Relaxed structures: P63/mmc PdTe(10-10) on C2/c Cu6Sn5(100)

3 cells of PdTe(10-10) on 1 of Cu6Sn5(100), with [1-21-3] along [010]; the film is strained by +2.8% and −3.2% in the plane and +0.6% along its normal. The learned potential PET-MAD placed the film on the substrate, for up to three pairs of terminations. DFT then relaxed up to 6 Å on each side of the interface, with the rest of the substrate held and the rest of the film rigid, and the same atoms of each slab alone.

The interface (36 Cu, 24 Pd, 30 Sn and 24 Te atoms), relaxed in r2SCAN+rVV10:
114
Lattice="7.2367 0 0 0 9.8239 0 0 0 43.2" pbc="T T F"
Sn 4.704 1.165 6.783
Sn 2.517 6.07 6.786
Cu 3.947 3.731 6.853
Cu 3.28 8.64 6.854
Sn 6.374 4.41 7.496
Sn 0.853 9.327 7.495
Cu 7.101 1.897 7.859
Cu 0.128 6.81 7.857
Sn 2.405 2.675 8.603
Sn 4.831 7.585 8.599
Cu 3.351 0.115 8.93
Cu 3.882 5.029 8.931
Sn 5.718 0.816 9.848
Sn 1.518 5.736 9.849
Cu 1.111 0.79 9.944
Cu 0.048 3.306 9.894
Cu 6.124 5.702 9.945
Cu 7.185 8.218 9.894
Cu 3.841 6.352 11.05
Cu 3.395 1.439 11.052
Sn 4.825 3.691 11.057
Sn 2.413 8.604 11.057
Cu 0.027 4.661 11.996
Cu 7.21 9.573 11.996
Sn 1.123 2.227 12.215
Sn 6.113 7.139 12.215
Sn 4.742 0.231 13
Sn 2.495 5.144 13
Cu 3.591 2.709 13.219
Cu 3.646 7.621 13.219
Sn 6.066 3.627 14.146
Sn 1.171 8.539 14.146
Cu 7.058 1.012 14.215
Cu 0.179 5.924 14.215
Sn 2.182 1.638 15.313
Cu 4.794 1.638 15.313
Cu 3.618 4.094 15.313
Cu 2.443 6.55 15.313
Sn 5.054 6.55 15.313
Cu 3.618 9.006 15.313
Cu 7.058 2.265 16.411
Cu 0.179 7.176 16.411
Sn 1.171 4.561 16.48
Sn 6.066 9.473 16.48
Cu 3.595 0.571 17.385
Cu 3.622 5.479 17.371
Sn 4.75 3.071 17.601
Sn 2.489 7.967 17.616
Sn 1.142 1.034 18.366
Sn 6.079 5.94 18.375
Cu 7.173 3.52 18.62
Cu 0.023 8.407 18.603
Sn 2.427 4.474 19.491
Sn 4.84 9.358 19.48
Cu 3.45 1.852 19.55
Cu 3.817 6.753 19.561
Cu 1.123 2.42 20.595
Sn 1.45 7.268 20.692
Cu 6.079 7.303 20.727
Cu 0.103 9.727 20.688
Sn 5.761 2.318 20.816
Cu 0.06 4.853 20.751
Cu 3.859 8.188 21.628
Cu 3.244 3.196 21.651
Sn 4.884 5.236 21.784
Sn 2.436 0.599 22.014
Te 0.926 3.582 23.146
Te 6.277 9.62 23.065
Pd 4.816 1.961 23.321
Te 2.595 6.938 23.54
Pd 5.331 7.115 23.614
Pd 3.429 4.354 24.01
Pd 3.525 9.376 24.242
Pd 0.94 1.077 24.476
Pd 0.422 6.02 24.703
Te 3.214 2.017 25.518
Te 5.38 5.201 25.633
Te 0.636 8.543 25.802
Te 6.737 2.007 26.807
Te 4.238 8.633 26.827
Te 1.814 5.279 26.941
Pd 4.254 1.25 28.004
Pd 4.301 6.147 27.979
Pd 6.624 9.396 28.025
Pd 1.854 2.825 28.05
Pd 6.655 4.453 28.072
Pd 1.889 7.764 28.073
Te 1.854 0.395 29.274
Te 4.266 3.67 29.274
Te 6.678 6.944 29.274
Te 5.472 0.395 30.457
Te 0.647 3.669 30.457
Te 3.059 6.944 30.457
Pd 0.629 1.226 31.673
Pd 5.47 2.843 31.675
Pd 3.041 4.5 31.673
Pd 0.646 6.118 31.675
Pd 5.453 7.775 31.673
Pd 3.058 9.393 31.675
Te 3.048 2.034 32.835
Te 5.461 5.309 32.835
Te 0.636 8.584 32.835
Te 6.663 2.035 34.188
Te 1.838 5.309 34.188
Te 4.25 8.584 34.188
Pd 4.235 1.252 35.226
Pd 1.85 2.818 35.221
Pd 6.648 4.526 35.226
Pd 4.262 6.093 35.221
Pd 1.823 7.801 35.226
Pd 6.674 9.367 35.221
Te 1.837 0.398 36.458
Te 4.249 3.673 36.458
Te 6.662 6.947 36.458

The strained slab of P63/mmc PdTe(10-10) alone (24 Pd and 24 Te atoms), relaxed in r2SCAN+rVV10:
48
Lattice="7.2367 0 0 0 9.8239 0 0 0 26.88" pbc="T T F"
Te 5.459 0.38 6.878
Te 0.635 3.655 6.878
Te 3.047 6.93 6.878
Pd 0.652 1.25 8.083
Pd 5.443 2.784 8.084
Pd 3.064 4.525 8.083
Pd 0.619 6.059 8.084
Pd 5.477 7.799 8.083
Pd 3.031 9.333 8.084
Te 3.048 2.017 9.107
Te 5.46 5.292 9.107
Te 0.636 8.566 9.107
Te 6.67 2.018 10.483
Te 1.845 5.293 10.483
Te 4.257 8.567 10.483
Pd 4.25 1.206 11.598
Pd 1.855 2.83 11.6
Pd 6.662 4.48 11.598
Pd 4.267 6.105 11.6
Pd 1.838 7.755 11.598
Pd 6.68 9.38 11.6
Te 1.849 0.38 12.848
Te 4.261 3.654 12.848
Te 6.673 6.929 12.848
Te 5.467 0.379 14.031
Te 0.642 3.654 14.031
Te 3.054 6.928 14.031
Pd 0.624 1.21 15.248
Pd 5.465 2.828 15.249
Pd 3.036 4.485 15.248
Pd 0.641 6.103 15.249
Pd 5.448 7.759 15.248
Pd 3.053 9.377 15.249
Te 3.043 2.019 16.409
Te 5.455 5.294 16.409
Te 0.631 8.568 16.409
Te 6.658 2.019 17.762
Te 1.833 5.294 17.762
Te 4.245 8.569 17.762
Pd 4.23 1.236 18.801
Pd 1.845 2.803 18.795
Pd 6.642 4.511 18.801
Pd 4.257 6.077 18.795
Pd 1.818 7.786 18.801
Pd 6.669 9.352 18.795
Te 1.832 0.383 20.032
Te 4.244 3.657 20.032
Te 6.657 6.932 20.032

The interface (36 Cu, 24 Pd, 30 Sn and 24 Te atoms), relaxed in r2SCAN+rVV10:
114
Lattice="7.2367 0 0 0 9.8239 0 0 0 43.2" pbc="T T F"
Sn 6.235 1.879 6.766
Sn 1.001 6.79 6.762
Cu 0.126 4.213 7.09
Cu 7.111 9.12 7.091
Sn 4.963 4.848 7.861
Sn 2.27 9.757 7.86
Cu 4.841 0.044 8.035
Cu 3.761 2.361 8.037
Cu 2.394 4.956 8.035
Cu 3.477 7.271 8.04
Sn 1.247 2.819 9.031
Sn 5.989 7.73 9.03
Cu 7.097 0.613 9.151
Cu 0.14 5.525 9.151
Cu 3.629 3.85 10.071
Cu 3.606 8.762 10.072
Sn 4.806 1.417 10.333
Sn 2.433 6.328 10.332
Sn 6.087 4.31 11.046
Sn 1.151 9.222 11.046
Cu 0.021 1.913 11.299
Cu 7.216 6.828 11.297
Sn 2.448 2.809 12.209
Sn 4.789 7.721 12.209
Cu 3.44 0.194 12.278
Cu 3.797 5.106 12.278
Cu 1.175 0.82 13.376
Sn 5.801 0.82 13.376
Cu 0 3.276 13.376
Sn 1.436 5.732 13.376
Cu 6.062 5.732 13.376
Cu 0 8.188 13.376
Cu 3.44 1.447 14.475
Sn 4.789 3.743 14.544
Cu 3.797 6.359 14.475
Sn 2.448 8.655 14.544
Cu 0.027 4.661 15.47
Cu 7.21 9.573 15.47
Sn 1.123 2.227 15.689
Sn 6.113 7.139 15.689
Sn 4.742 0.231 16.474
Sn 2.495 5.144 16.474
Cu 3.591 2.709 16.693
Cu 3.646 7.621 16.693
Cu 7.028 1.034 17.62
Sn 6.043 3.648 17.642
Sn 1.164 8.543 17.602
Cu 0.166 5.91 17.669
Sn 2.148 1.649 18.696
Cu 4.758 1.694 18.796
Cu 3.591 4.06 18.813
Cu 2.42 6.546 18.752
Sn 5.037 6.501 18.799
Cu 3.59 8.972 18.754
Cu 7.003 2.247 19.812
Cu 0.151 7.215 19.816
Sn 6.044 9.479 19.778
Sn 1.134 4.553 19.907
Cu 3.659 0.537 20.785
Cu 3.609 5.444 20.846
Sn 2.42 7.963 21.073
Sn 4.52 2.99 21.474
Sn 1.223 0.955 21.651
Cu 7.027 3.53 21.93
Sn 6.194 5.982 21.884
Cu 7.189 8.449 22.019
Te 5.07 9.659 22.978
Te 3.121 6.03 23.34
Te 1.169 2.72 23.864
Pd 5.655 2.196 24.072
Pd 0.561 5.379 24.058
Pd 0.431 0.07 24.244
Pd 5.746 7.33 24.198
Pd 3.116 8.567 24.487
Pd 3.469 3.68 24.707
Te 0.894 7.628 25.576
Te 5.826 4.45 25.657
Te 3.613 1.094 25.752
Te 7.183 0.982 26.887
Te 4.663 7.627 26.852
Te 2.269 4.367 27.026
Pd 7.063 3.483 28.012
Pd 4.769 0.242 28.058
Pd 2.3 1.857 28.082
Pd 4.729 5.187 28.121
Pd 2.281 6.817 28.093
Pd 7.147 8.413 28.127
Te 4.711 2.697 29.318
Te 7.123 5.971 29.318
Te 2.298 9.246 29.318
Te 1.092 2.696 30.501
Te 3.504 5.971 30.501
Te 5.916 9.245 30.501
Pd 1.073 0.252 31.718
Pd 5.915 1.87 31.719
Pd 3.486 3.527 31.718
Pd 1.09 5.145 31.719
Pd 5.898 6.802 31.718
Pd 3.503 8.419 31.719
Te 3.493 1.061 32.879
Te 5.905 4.336 32.879
Te 1.081 7.61 32.879
Te 7.107 1.062 34.232
Te 2.283 4.336 34.232
Te 4.695 7.611 34.232
Pd 4.68 0.279 35.271
Pd 2.295 1.845 35.265
Pd 7.092 3.553 35.271
Pd 4.707 5.119 35.265
Pd 2.268 6.828 35.271
Pd 7.119 8.394 35.265
Te 4.694 2.7 36.502
Te 7.106 5.974 36.502
Te 2.282 9.249 36.502

The interface (36 Cu, 24 Pd, 30 Sn and 24 Te atoms), relaxed in r2SCAN+rVV10:
114
Lattice="7.2367 0 0 0 9.8239 0 0 0 43.2" pbc="T T F"
Sn 6.291 4.274 6.743
Sn 0.934 9.192 6.74
Cu 0.19 1.898 7.05
Cu 7.044 6.812 7.046
Sn 2.65 2.724 7.699
Sn 4.585 7.64 7.699
Cu 3.293 0.071 7.984
Cu 3.943 4.985 7.982
Sn 1.47 5.638 8.749
Sn 5.764 0.724 8.755
Cu 1.169 0.83 9.113
Cu 0.103 3.275 9.081
Cu 6.066 5.744 9.112
Cu 7.133 8.185 9.082
Cu 3.475 1.439 10.094
Cu 3.76 6.348 10.094
Sn 4.862 3.676 10.157
Sn 2.376 8.586 10.156
Cu 0.068 4.696 11.114
Cu 7.169 9.605 11.116
Sn 1.151 2.243 11.33
Sn 6.087 7.153 11.331
Sn 4.742 0.231 12.093
Sn 2.495 5.144 12.093
Cu 3.591 2.709 12.312
Cu 3.646 7.621 12.312
Sn 6.066 3.627 13.238
Sn 1.171 8.539 13.238
Cu 7.058 1.012 13.307
Cu 0.179 5.924 13.307
Sn 2.182 1.638 14.406
Cu 4.794 1.638 14.406
Cu 3.618 4.094 14.406
Cu 2.443 6.55 14.406
Sn 5.054 6.55 14.406
Cu 3.618 9.006 14.406
Cu 7.058 2.265 15.504
Cu 0.179 7.176 15.504
Sn 1.171 4.561 15.573
Sn 6.066 9.473 15.573
Cu 3.591 0.567 16.499
Cu 3.646 5.479 16.499
Sn 4.742 3.045 16.718
Sn 2.495 7.957 16.718
Sn 1.125 1.065 17.48
Sn 6.11 5.972 17.492
Cu 7.178 3.529 17.713
Cu 0.021 8.449 17.721
Sn 2.403 4.442 18.581
Sn 4.808 9.345 18.634
Cu 3.442 1.833 18.66
Cu 3.81 6.745 18.651
Sn 1.435 7.326 19.689
Cu 7.22 0.016 19.808
Cu 1.188 2.487 19.801
Sn 5.833 2.469 19.822
Cu 7.236 4.936 19.824
Cu 6.042 7.314 19.862
Sn 2.491 0.398 20.821
Cu 3.491 2.982 20.863
Sn 4.616 5.333 20.917
Cu 3.765 7.9 20.888
Cu 0.212 1.303 21.928
Cu 0.27 6.378 21.873
Sn 5.993 8.855 22.146
Sn 1.334 3.822 22.205
Te 2.231 7.851 23.107
Te 4.125 1.669 23.187
Te 5.959 5.008 23.502
Pd 6.657 2.43 24.105
Pd 1.712 0.606 24.18
Pd 6.767 7.444 24.314
Pd 1.672 5.533 24.354
Pd 4.32 8.974 24.493
Pd 3.893 3.903 24.755
Te 6.645 0.023 25.533
Te 1.535 3.141 25.661
Te 3.948 6.506 25.752
Te 2.874 9.79 26.825
Te 0.362 6.543 26.865
Te 5.251 3.213 26.973
Pd 5.244 0.757 28.069
Pd 2.814 2.416 28.078
Pd 0.437 4.087 28.074
Pd 5.213 5.704 28.076
Pd 2.776 7.353 28.052
Pd 0.397 8.994 28.077
Te 0.404 1.61 29.311
Te 2.816 4.885 29.311
Te 5.229 8.159 29.311
Te 4.022 1.609 30.494
Te 6.434 4.884 30.494
Te 1.61 8.159 30.494
Pd 1.609 0.784 31.712
Pd 6.416 2.441 31.71
Pd 4.021 4.058 31.712
Pd 1.591 5.715 31.71
Pd 6.433 7.333 31.712
Pd 4.004 8.99 31.71
Te 1.599 3.249 32.872
Te 4.011 6.524 32.872
Te 6.423 9.799 32.872
Te 5.213 3.25 34.225
Te 0.389 6.524 34.225
Te 2.801 9.799 34.225
Pd 5.225 0.758 35.258
Pd 2.786 2.467 35.264
Pd 0.4 4.033 35.258
Pd 5.198 5.741 35.264
Pd 2.812 7.308 35.258
Pd 0.374 9.016 35.264
Te 0.388 1.613 36.495
Te 2.8 4.888 36.495
Te 5.212 8.162 36.495
